Relaxed structures from a DFT study of Nb on Ir's site at the 1/2⟨110⟩ edge dislocation in Ir (Fm-3m)

They can include metastable forms and reference structures, such as a clean host or a free molecule. Learned potentials proposed many of the starting structures, and made any amorphous part.

The defect in the dipole's cell (Ir743Nb), relaxed in PBEsol with the first 502 atoms held:
744
Lattice="42.242 0 0 0.0701 26.5451 2.3458 0 0 9.383" pbc="T T T"
Ir 19.674 1.133 0.743
Ir 2.668 1.22 0.73
Ir 16.853 1.278 0.72
Ir 5.489 1.352 0.706
Ir 8.315 1.439 0.677
Ir 11.181 1.449 0.669
Ir 14.026 1.4 0.69
Ir 28.224 7.383 0.734
Ir 25.526 7.457 0.736
Ir 22.84 7.565 0.741
Ir 41.702 7.654 0.747
Ir 30.897 0.72 0.81
Ir 33.708 0.748 0.805
Ir 28.086 0.762 0.802
Ir 36.507 0.834 0.788
Ir 25.286 0.861 0.784
Ir 22.484 0.992 0.763
Ir 39.303 0.955 0.769
Ir 42.103 1.085 0.75
Ir 20.177 7.7 0.76
Ir 2.107 7.796 0.775
Ir 17.555 7.863 0.803
Ir 4.707 7.96 0.83
Ir 7.276 8.044 0.896
Ir 9.841 8.022 0.949
Ir 12.414 8.031 0.931
Ir 14.977 8.009 0.867
Ir 6.8 3.602 1.431
Ir 9.733 3.622 1.377
Ir 12.665 3.618 1.392
Ir 26.747 3.003 1.547
Ir 23.969 3.109 1.533
Ir 37.836 3.08 1.538
Ir 21.181 3.238 1.515
Ir 40.616 3.198 1.523
Ir 1.162 3.329 1.503
Ir 18.383 3.382 1.49
Ir 3.962 3.468 1.474
Ir 15.565 3.534 1.456
Ir 24.257 9.728 1.515
Ir 21.604 9.854 1.529
Ir 21.813 16.566 1.547
Ir 29.52 2.937 1.554
Ir 32.292 2.931 1.555
Ir 35.063 2.984 1.55
Ir 18.97 10.005 1.554
Ir 3.313 10.1 1.57
Ir 5.931 10.223 1.606
Ir 13.737 10.248 1.623
Ir 16.351 10.158 1.589
Ir 8.541 10.271 1.633
Ir 11.137 10.272 1.638
Ir 19.172 16.71 1.567
Ir 16.514 16.827 1.579
Ir 5.818 16.881 1.584
Ir 8.494 16.936 1.588
Ir 11.169 16.945 1.59
Ir 13.844 16.908 1.586
Ir 8.284 5.759 2.011
Ir 11.192 5.761 1.983
Ir 14.15 5.728 2.069
Ir 17.116 5.632 2.23
Ir 5.264 5.703 2.182
Ir 30.916 5.138 2.314
Ir 25.435 5.249 2.306
Ir 28.178 5.171 2.312
Ir 33.652 5.159 2.313
Ir 36.393 5.227 2.308
Ir 39.138 5.327 2.3
Ir 22.684 5.359 2.296
Ir 41.892 5.447 2.288
Ir 19.923 5.49 2.277
Ir 2.424 5.579 2.26
Ir 22.99 12.017 2.301
Ir 20.355 12.164 2.323
Ir 23.235 18.714 2.306
Ir 20.597 18.867 2.339
Ir 21.048 25.434 2.341
Ir 40.864 25.39 2.347
Ir 1.424 25.523 2.329
Ir 4.221 25.648 2.309
Ir 18.241 25.573 2.321
Ir 7.017 25.749 2.291
Ir 15.44 25.696 2.301
Ir 9.823 25.798 2.282
Ir 12.638 25.779 2.285
Ir 17.726 12.317 2.352
Ir 4.569 12.395 2.368
Ir 15.094 12.433 2.383
Ir 7.204 12.476 2.398
Ir 9.835 12.503 2.415
Ir 12.462 12.49 2.409
Ir 17.926 18.993 2.353
Ir 4.428 19.056 2.357
Ir 7.128 19.131 2.358
Ir 15.235 19.091 2.356
Ir 9.832 19.166 2.358
Ir 12.534 19.152 2.358
Ir 26.69 25.154 2.39
Ir 23.864 25.29 2.364
Ir 6.901 1.404 3.036
Ir 12.611 1.437 3.022
Ir 9.741 1.451 3.015
Ir 26.686 0.806 3.139
Ir 35.109 0.785 3.143
Ir 23.885 0.924 3.119
Ir 37.904 0.892 3.124
Ir 40.702 1.019 3.105
Ir 21.08 1.062 3.099
Ir 1.263 1.153 3.086
Ir 18.266 1.205 3.077
Ir 4.078 1.289 3.065
Ir 15.44 1.345 3.052
Ir 26.874 7.415 3.08
Ir 24.181 7.507 3.083
Ir 21.505 7.63 3.094
Ir 0.788 7.722 3.104
Ir 18.86 7.777 3.123
Ir 3.413 7.877 3.145
Ir 21.742 14.33 3.109
Ir 19.109 14.479 3.132
Ir 16.465 14.604 3.149
Ir 19.435 21.139 3.143
Ir 2.979 21.211 3.135
Ir 5.723 21.307 3.128
Ir 13.938 21.339 3.125
Ir 16.682 21.254 3.132
Ir 8.463 21.368 3.123
Ir 11.2 21.38 3.123
Ir 29.49 0.733 3.153
Ir 32.305 0.725 3.155
Ir 16.264 7.949 3.179
Ir 5.994 8.019 3.209
Ir 13.695 8.034 3.247
Ir 5.849 14.661 3.157
Ir 8.505 14.715 3.168
Ir 11.159 14.723 3.171
Ir 13.813 14.687 3.163
Ir 25.017 20.865 3.222
Ir 22.2 21.005 3.166
Ir 8.557 8.041 3.273
Ir 11.129 8.018 3.297
Ir 8.262 3.624 3.741
Ir 11.193 3.619 3.722
Ir 19.783 3.308 3.849
Ir 2.56 3.398 3.836
Ir 5.374 3.54 3.803
Ir 16.979 3.456 3.82
Ir 14.134 3.597 3.773
Ir 30.906 2.926 3.9
Ir 28.134 2.964 3.897
Ir 33.677 2.951 3.899
Ir 36.449 3.028 3.89
Ir 25.36 3.052 3.886
Ir 39.225 3.137 3.877
Ir 22.576 3.172 3.871
Ir 42.009 3.262 3.859
Ir 25.59 9.676 3.856
Ir 22.928 9.787 3.867
Ir 20.285 9.927 3.886
Ir 2.001 10.024 3.9
Ir 17.659 10.085 3.916
Ir 4.623 10.17 3.934
Ir 23.126 16.487 3.878
Ir 20.495 16.641 3.904
Ir 4.482 16.838 3.927
Ir 17.845 16.773 3.92
Ir 7.156 16.914 3.933
Ir 9.832 16.946 3.935
Ir 12.507 16.933 3.934
Ir 15.18 16.873 3.929
Ir 1.507 23.342 3.911
Ir 20.944 23.258 3.926
Ir 18.154 23.39 3.906
Ir 4.286 23.459 3.897
Ir 7.058 23.548 3.886
Ir 15.374 23.501 3.892
Ir 9.83 23.593 3.882
Ir 12.601 23.575 3.884
Ir 15.043 10.213 3.953
Ir 7.238 10.257 3.968
Ir 9.84 10.274 3.984
Ir 12.435 10.265 3.979
Ir 23.743 23.113 3.952
Ir 9.744 5.763 4.33
Ir 6.777 5.737 4.43
Ir 12.648 5.752 4.35
Ir 15.676 5.691 4.517
Ir 24.061 5.301 4.647
Ir 37.765 5.274 4.65
Ir 21.305 5.423 4.634
Ir 40.514 5.385 4.641
Ir 1.031 5.513 4.623
Ir 3.833 5.646 4.58
Ir 18.526 5.561 4.604
Ir 24.311 11.953 4.638
Ir 5.619 25.703 4.646
Ir 14.04 25.745 4.637
Ir 8.418 25.781 4.63
Ir 11.232 25.798 4.628
Ir 29.547 5.148 4.66
Ir 32.284 5.142 4.66
Ir 26.807 5.205 4.655
Ir 35.022 5.188 4.657
Ir 21.671 12.089 4.657
Ir 19.04 12.241 4.683
Ir 3.253 12.332 4.699
Ir 5.886 12.443 4.729
Ir 16.41 12.382 4.713
Ir 13.778 12.468 4.744
Ir 21.922 18.794 4.672
Ir 19.265 18.933 4.693
Ir 16.582 19.046 4.701
Ir 5.777 19.098 4.703
Ir 13.885 19.127 4.703
Ir 8.48 19.154 4.704
Ir 11.183 19.165 4.704
Ir 25.277 25.217 4.721
Ir 22.454 25.363 4.698
Ir 19.644 25.504 4.677
Ir 42.266 25.457 4.684
Ir 2.823 25.587 4.665
Ir 16.84 25.638 4.656
Ir 8.52 12.495 4.755
Ir 11.148 12.501 4.761
Ir 28.104 25.104 4.752
Ir 19.675 1.132 5.434
Ir 42.103 1.085 5.442
Ir 2.668 1.22 5.422
Ir 16.853 1.279 5.411
Ir 5.489 1.353 5.398
Ir 8.315 1.439 5.369
Ir 11.181 1.449 5.36
Ir 14.027 1.4 5.381
Ir 28.224 7.383 5.425
Ir 25.526 7.457 5.427
Ir 22.84 7.565 5.433
Ir 41.702 7.653 5.439
Ir 23.057 14.252 5.441
Ir 30.897 0.719 5.501
Ir 33.708 0.748 5.496
Ir 28.086 0.762 5.494
Ir 36.507 0.834 5.479
Ir 25.286 0.861 5.475
Ir 22.484 0.992 5.455
Ir 39.303 0.955 5.46
Ir 20.177 7.7 5.451
Ir 2.107 7.796 5.467
Ir 17.555 7.863 5.494
Ir 4.706 7.96 5.521
Ir 20.427 14.406 5.467
Ir 17.789 14.546 5.487
Ir 4.521 14.617 5.497
Ir 7.177 14.694 5.509
Ir 9.832 14.725 5.517
Ir 12.485 14.711 5.514
Ir 15.139 14.652 5.502
Ir 23.603 20.935 5.532
Ir 20.814 21.075 5.497
Ir 18.057 21.2 5.483
Ir 4.352 21.263 5.477
Ir 7.094 21.343 5.471
Ir 15.309 21.3 5.474
Ir 9.832 21.38 5.468
Ir 12.568 21.366 5.469
Ir 7.276 8.044 5.588
Ir 9.841 8.022 5.641
Ir 12.414 8.031 5.622
Ir 14.977 8.009 5.559
Ir 15.564 3.534 6.148
Ir 6.8 3.602 6.122
Ir 9.733 3.622 6.068
Ir 12.665 3.618 6.084
Ir 29.52 2.937 6.245
Ir 32.292 2.931 6.246
Ir 26.747 3.003 6.238
Ir 35.063 2.984 6.241
Ir 23.969 3.109 6.225
Ir 37.836 3.08 6.229
Ir 21.181 3.238 6.207
Ir 40.616 3.198 6.214
Ir 1.162 3.329 6.194
Ir 18.384 3.381 6.181
Ir 3.962 3.468 6.166
Ir 24.257 9.728 6.206
Ir 21.604 9.854 6.221
Ir 18.97 10.005 6.245
Ir 21.813 16.566 6.238
Ir 2.897 23.403 6.249
Ir 16.763 23.449 6.244
Ir 5.673 23.508 6.236
Ir 13.988 23.544 6.232
Ir 8.444 23.577 6.229
Ir 11.215 23.592 6.228
Ir 3.313 10.1 6.262
Ir 5.931 10.223 6.298
Ir 13.737 10.248 6.314
Ir 16.351 10.158 6.28
Ir 8.541 10.271 6.324
Ir 11.137 10.272 6.33
Ir 19.172 16.71 6.259
Ir 16.514 16.827 6.271
Ir 5.818 16.881 6.276
Ir 8.494 16.936 6.28
Ir 11.169 16.945 6.281
Ir 13.844 16.908 6.277
Ir 25.15 23.037 6.315
Ir 22.343 23.187 6.283
Ir 19.548 23.326 6.261
Ir 8.284 5.759 6.702
Ir 11.192 5.761 6.675
Ir 14.15 5.728 6.76
Ir 17.116 5.632 6.922
Ir 5.264 5.703 6.873
Ir 30.916 5.138 7.006
Ir 25.435 5.249 6.998
Ir 28.178 5.17 7.004
Ir 33.652 5.159 7.005
Ir 36.393 5.227 7
Ir 39.138 5.327 6.992
Ir 22.684 5.359 6.987
Ir 41.892 5.447 6.98
Ir 19.923 5.49 6.968
Ir 2.424 5.579 6.952
Ir 22.99 12.017 6.993
Ir 20.355 12.164 7.015
Ir 17.726 12.317 7.043
Ir 23.235 18.714 6.997
Ir 20.597 18.867 7.031
Ir 17.926 18.993 7.044
Ir 4.428 19.056 7.048
Ir 7.128 19.131 7.049
Ir 15.235 19.091 7.048
Ir 9.832 19.166 7.05
Ir 12.534 19.152 7.049
Ir 21.048 25.434 7.033
Ir 40.864 25.39 7.039
Ir 1.424 25.523 7.02
Ir 4.221 25.648 7.001
Ir 18.241 25.573 7.013
Ir 7.017 25.749 6.983
Ir 15.441 25.696 6.992
Ir 9.823 25.798 6.973
Ir 12.638 25.779 6.977
Ir 4.569 12.395 7.059
Ir 15.094 12.433 7.075
Ir 7.204 12.476 7.089
Ir 9.835 12.503 7.106
Ir 12.462 12.49 7.101
Ir 26.691 25.154 7.082
Ir 23.864 25.29 7.055
Ir 15.44 1.345 7.743
Ir 6.901 1.405 7.728
Ir 12.611 1.437 7.714
Ir 9.741 1.451 7.706
Ir 29.49 0.733 7.845
Ir 32.305 0.726 7.846
Ir 26.686 0.806 7.831
Ir 35.109 0.785 7.834
Ir 23.885 0.924 7.811
Ir 37.904 0.892 7.816
Ir 40.702 1.019 7.797
Ir 21.08 1.062 7.791
Ir 1.264 1.153 7.778
Ir 18.266 1.205 7.769
Ir 4.078 1.289 7.756
Ir 26.874 7.415 7.772
Ir 24.181 7.507 7.775
Ir 21.505 7.63 7.786
Ir 0.788 7.722 7.796
Ir 18.86 7.777 7.815
Ir 3.413 7.877 7.837
Ir 21.742 14.33 7.801
Ir 19.109 14.479 7.824
Ir 16.465 14.604 7.841
Ir 5.849 14.661 7.849
Ir 19.435 21.139 7.835
Ir 2.979 21.211 7.827
Ir 5.723 21.307 7.819
Ir 13.938 21.339 7.817
Ir 16.682 21.254 7.824
Ir 8.463 21.368 7.815
Ir 11.2 21.38 7.814
Ir 16.264 7.949 7.87
Ir 5.994 8.019 7.9
Ir 13.695 8.034 7.938
Ir 8.505 14.715 7.86
Ir 11.159 14.723 7.863
Ir 13.813 14.687 7.855
Ir 25.017 20.865 7.913
Ir 22.2 21.005 7.857
Ir 8.558 8.041 7.964
Ir 11.129 8.018 7.988
Ir 8.262 3.625 8.433
Ir 11.194 3.619 8.413
Ir 19.783 3.308 8.541
Ir 2.56 3.398 8.527
Ir 5.374 3.54 8.494
Ir 16.979 3.456 8.511
Ir 14.134 3.597 8.465
Ir 25.59 9.676 8.547
Ir 30.906 2.926 8.592
Ir 28.134 2.964 8.589
Ir 33.677 2.951 8.591
Ir 36.449 3.028 8.582
Ir 25.359 3.052 8.578
Ir 39.225 3.137 8.568
Ir 22.576 3.172 8.562
Ir 42.009 3.262 8.551
Ir 22.928 9.787 8.558
Ir 20.285 9.927 8.577
Ir 2.001 10.024 8.591
Ir 17.659 10.085 8.608
Ir 4.623 10.17 8.625
Ir 15.043 10.213 8.644
Ir 23.126 16.487 8.569
Ir 20.495 16.641 8.596
Ir 4.482 16.838 8.619
Ir 17.845 16.773 8.612
Ir 7.156 16.914 8.624
Ir 9.832 16.946 8.627
Ir 12.507 16.933 8.625
Ir 15.18 16.873 8.62
Ir 23.743 23.113 8.644
Ir 1.507 23.342 8.603
Ir 20.944 23.258 8.617
Ir 18.154 23.39 8.598
Ir 4.286 23.459 8.588
Ir 7.058 23.548 8.577
Ir 15.374 23.501 8.583
Ir 9.83 23.593 8.574
Ir 12.601 23.575 8.575
Ir 7.238 10.257 8.659
Ir 9.84 10.274 8.675
Ir 12.435 10.265 8.671
Ir 9.744 5.764 9.022
Ir 12.648 5.752 9.041
Ir 6.776 5.737 9.122
Ir 15.676 5.691 9.209
Ir 26.807 5.205 9.347
Ir 35.022 5.188 9.348
Ir 24.061 5.301 9.339
Ir 37.765 5.274 9.342
Ir 21.305 5.423 9.326
Ir 40.515 5.385 9.332
Ir 1.031 5.513 9.315
Ir 3.833 5.646 9.271
Ir 18.526 5.561 9.295
Ir 24.311 11.953 9.33
Ir 21.671 12.089 9.349
Ir 16.84 25.638 9.348
Ir 5.619 25.703 9.337
Ir 14.04 25.745 9.329
Ir 8.418 25.781 9.322
Ir 11.232 25.798 9.319
Ir 29.547 5.148 9.351
Ir 32.284 5.142 9.352
Ir 19.04 12.241 9.374
Ir 3.253 12.332 9.39
Ir 5.886 12.443 9.421
Ir 16.41 12.382 9.404
Ir 8.52 12.495 9.446
Ir 13.777 12.468 9.436
Ir 21.922 18.794 9.363
Ir 19.265 18.933 9.385
Ir 16.582 19.046 9.392
Ir 5.777 19.098 9.395
Ir 13.885 19.127 9.395
Ir 8.48 19.154 9.395
Ir 11.183 19.165 9.395
Ir 28.104 25.105 9.444
Ir 25.277 25.217 9.413
Ir 22.454 25.363 9.389
Ir 19.644 25.504 9.369
Ir 42.266 25.457 9.375
Ir 2.823 25.587 9.356
Ir 11.148 12.501 9.452
Ir 23.057 14.252 10.132
Ir 20.427 14.406 10.159
Ir 17.789 14.546 10.179
Ir 4.521 14.617 10.188
Ir 7.177 14.694 10.201
Ir 9.832 14.725 10.209
Ir 12.485 14.711 10.206
Ir 15.139 14.652 10.194
Ir 23.603 20.935 10.224
Ir 20.814 21.075 10.189
Ir 18.057 21.2 10.175
Ir 4.352 21.263 10.168
Ir 7.094 21.343 10.162
Ir 15.309 21.3 10.166
Ir 9.832 21.38 10.16
Ir 12.568 21.366 10.161
Ir 2.897 23.403 10.941
Ir 16.763 23.449 10.936
Ir 5.673 23.508 10.928
Ir 13.988 23.544 10.924
Ir 8.444 23.577 10.92
Ir 11.215 23.592 10.92
Ir 25.15 23.037 11.006
Ir 22.343 23.187 10.975
Ir 19.548 23.326 10.952
Ir 30.926 7.352 0.733
Ir 33.63 7.372 0.733
Ir 36.331 7.435 0.734
Ir 39.026 7.53 0.736
Ir 32.247 16.248 1.45
Ir 26.924 9.633 1.507
Ir 29.598 9.582 1.502
Ir 32.273 9.573 1.504
Ir 34.949 9.62 1.506
Ir 37.621 9.694 1.512
Ir 40.283 9.812 1.522
Ir 0.686 9.949 1.541
Ir 27.051 16.292 1.477
Ir 29.637 16.252 1.454
Nb 34.852 16.301 1.466
Ir 24.438 16.408 1.514
Ir 37.475 16.37 1.507
Ir 40.118 16.522 1.542
Ir 0.493 16.663 1.563
Ir 3.147 16.787 1.577
Ir 30.949 18.503 2.136
Ir 25.821 18.547 2.247
Ir 28.384 18.488 2.18
Ir 33.51 18.486 2.189
Ir 36.104 18.529 2.23
Ir 28.288 11.823 2.271
Ir 30.944 11.797 2.264
Ir 33.598 11.814 2.27
Ir 25.635 11.897 2.285
Ir 36.252 11.875 2.282
Ir 38.902 11.979 2.295
Ir 41.545 12.114 2.314
Ir 1.937 12.26 2.338
Ir 38.691 18.665 2.298
Ir 41.319 18.824 2.337
Ir 1.742 18.95 2.352
Ir 29.522 25.078 2.418
Ir 32.393 25.074 2.421
Ir 35.229 25.133 2.396
Ir 38.052 25.254 2.368
Ir 29.636 14.027 3.021
Ir 32.265 14.023 3.022
Ir 27.003 14.072 3.047
Ir 34.895 14.059 3.041
Ir 29.575 7.362 3.079
Ir 32.278 7.356 3.079
Ir 34.981 7.398 3.079
Ir 37.68 7.478 3.08
Ir 40.367 7.589 3.086
Ir 37.528 14.146 3.071
Ir 24.371 14.179 3.079
Ir 40.162 14.284 3.098
Ir 0.556 14.428 3.124
Ir 3.197 14.56 3.143
Ir 0.227 21.095 3.147
Ir 39.697 20.964 3.173
Ir 36.876 20.861 3.255
Ir 28.019 20.783 3.397
Ir 33.885 20.777 3.41
Ir 30.952 20.759 3.455
Ir 28.261 9.602 3.85
Ir 30.935 9.573 3.847
Ir 33.61 9.588 3.849
Ir 30.952 16.248 3.797
Ir 25.742 16.341 3.842
Ir 28.351 16.265 3.811
Ir 33.553 16.26 3.8
Ir 36.166 16.316 3.833
Ir 36.287 9.648 3.853
Ir 38.954 9.751 3.861
Ir 41.608 9.878 3.875
Ir 38.785 16.445 3.871
Ir 41.419 16.594 3.901
Ir 1.821 16.728 3.917
Ir 40.963 23.214 3.931
Ir 35.336 22.948 4.001
Ir 26.57 22.961 3.988
Ir 38.163 23.076 3.959
Ir 29.487 22.901 4.053
Ir 32.414 22.899 4.054
Ir 29.669 18.495 4.497
Ir 32.241 18.491 4.498
Ir 34.814 18.483 4.545
Ir 29.615 11.803 4.612
Ir 32.271 11.8 4.611
Ir 34.925 11.814 4.636
Ir 26.962 11.855 4.623
Ir 37.578 11.922 4.633
Ir 40.227 12.043 4.649
Ir 27.107 18.5 4.558
Ir 24.534 18.626 4.624
Ir 37.389 18.59 4.612
Ir 0.62 12.187 4.671
Ir 39.994 18.748 4.664
Ir 0.405 18.889 4.692
Ir 3.083 19.007 4.701
Ir 36.642 25.189 4.727
Ir 39.459 25.322 4.703
Ir 30.957 25.071 4.769
Ir 33.815 25.091 4.757
Ir 30.926 7.353 5.424
Ir 33.629 7.371 5.425
Ir 36.332 7.433 5.425
Ir 39.026 7.531 5.427
Ir 28.32 14.043 5.378
Ir 30.95 14.019 5.364
Ir 33.58 14.031 5.377
Ir 25.687 14.118 5.409
Ir 36.212 14.094 5.403
Ir 38.846 14.208 5.43
Ir 41.48 14.356 5.458
Ir 1.875 14.497 5.48
Ir 38.299 20.898 5.544
Ir 41.089 21.029 5.502
Ir 1.604 21.156 5.486
Ir 26.487 20.816 5.644
Ir 35.383 20.794 5.674
Ir 29.501 20.763 5.791
Ir 32.399 20.76 5.785
Ir 32.234 16.249 6.142
Ir 29.65 16.253 6.146
Ir 26.924 9.633 6.198
Ir 29.597 9.581 6.193
Ir 32.272 9.575 6.193
Ir 34.949 9.614 6.197
Ir 37.622 9.697 6.202
Ir 40.284 9.812 6.213
Ir 0.686 9.949 6.232
Ir 27.048 16.293 6.169
Ir 34.857 16.274 6.163
Ir 24.434 16.409 6.206
Ir 37.494 16.374 6.196
Ir 40.106 16.521 6.233
Ir 0.498 16.664 6.255
Ir 3.151 16.787 6.268
Ir 36.756 23.003 6.323
Ir 39.567 23.146 6.29
Ir 0.115 23.28 6.267
Ir 28.012 22.911 6.368
Ir 30.95 22.903 6.406
Ir 33.884 22.902 6.379
Ir 30.958 18.504 6.832
Ir 25.823 18.547 6.937
Ir 28.389 18.485 6.872
Ir 33.532 18.476 6.86
Ir 36.101 18.512 6.922
Ir 28.288 11.823 6.963
Ir 30.942 11.796 6.955
Ir 33.596 11.811 6.967
Ir 25.635 11.897 6.976
Ir 36.254 11.873 6.977
Ir 38.906 11.978 6.985
Ir 41.546 12.113 7.005
Ir 1.937 12.26 7.03
Ir 38.685 18.67 6.99
Ir 41.317 18.821 7.028
Ir 1.741 18.95 7.043
Ir 29.522 25.078 7.109
Ir 32.394 25.074 7.111
Ir 35.229 25.133 7.087
Ir 38.052 25.253 7.061
Ir 29.636 14.027 7.716
Ir 32.263 14.019 7.715
Ir 27.003 14.073 7.738
Ir 34.896 14.058 7.734
Ir 29.576 7.364 7.771
Ir 32.277 7.355 7.77
Ir 34.981 7.399 7.769
Ir 37.681 7.479 7.772
Ir 40.366 7.592 7.778
Ir 37.532 14.14 7.764
Ir 24.371 14.179 7.77
Ir 40.163 14.282 7.793
Ir 0.556 14.428 7.816
Ir 3.197 14.561 7.834
Ir 0.226 21.094 7.838
Ir 36.873 20.829 7.93
Ir 39.701 20.963 7.865
Ir 28.018 20.783 8.089
Ir 30.956 20.759 8.148
Ir 33.836 20.782 8.097
Ir 28.26 9.601 8.541
Ir 30.935 9.572 8.538
Ir 33.612 9.586 8.541
Ir 36.285 9.648 8.545
Ir 30.955 16.247 8.487
Ir 25.742 16.341 8.532
Ir 28.352 16.264 8.497
Ir 33.551 16.255 8.496
Ir 36.167 16.31 8.527
Ir 38.954 9.751 8.553
Ir 41.609 9.878 8.567
Ir 38.786 16.442 8.56
Ir 41.419 16.593 8.588
Ir 1.821 16.728 8.608
Ir 40.962 23.213 8.623
Ir 29.49 22.901 8.745
Ir 32.402 22.913 8.747
Ir 35.333 22.933 8.688
Ir 26.569 22.961 8.68
Ir 38.164 23.073 8.651
Ir 27.109 18.5 9.248
Ir 29.673 18.488 9.192
Ir 32.254 18.5 9.184
Ir 34.828 18.487 9.237
Ir 29.613 11.803 9.304
Ir 32.259 11.776 9.299
Ir 34.924 11.839 9.314
Ir 26.96 11.854 9.314
Ir 37.589 11.899 9.32
Ir 40.228 12.044 9.341
Ir 24.535 18.626 9.315
Ir 37.391 18.582 9.309
Ir 0.622 12.186 9.362
Ir 39.997 18.746 9.359
Ir 0.405 18.889 9.383
Ir 3.083 19.007 9.392
Ir 33.817 25.093 9.447
Ir 36.64 25.188 9.417
Ir 39.459 25.322 9.395
Ir 30.955 25.073 9.463
Ir 28.318 14.04 10.069
Ir 30.949 14.015 10.056
Ir 33.581 14.038 10.069
Ir 25.686 14.118 10.101
Ir 36.215 14.088 10.094
Ir 38.848 14.208 10.123
Ir 41.481 14.353 10.149
Ir 1.876 14.497 10.172
Ir 38.29 20.894 10.237
Ir 41.089 21.029 10.195
Ir 1.604 21.155 10.178
Ir 26.486 20.815 10.335
Ir 35.375 20.796 10.364
Ir 29.503 20.762 10.479
Ir 32.398 20.76 10.485
Ir 36.754 23.005 11.01
Ir 39.565 23.144 10.98
Ir 0.115 23.28 10.958
Ir 28.012 22.91 11.058
Ir 30.953 22.902 11.101
Ir 33.885 22.904 11.067
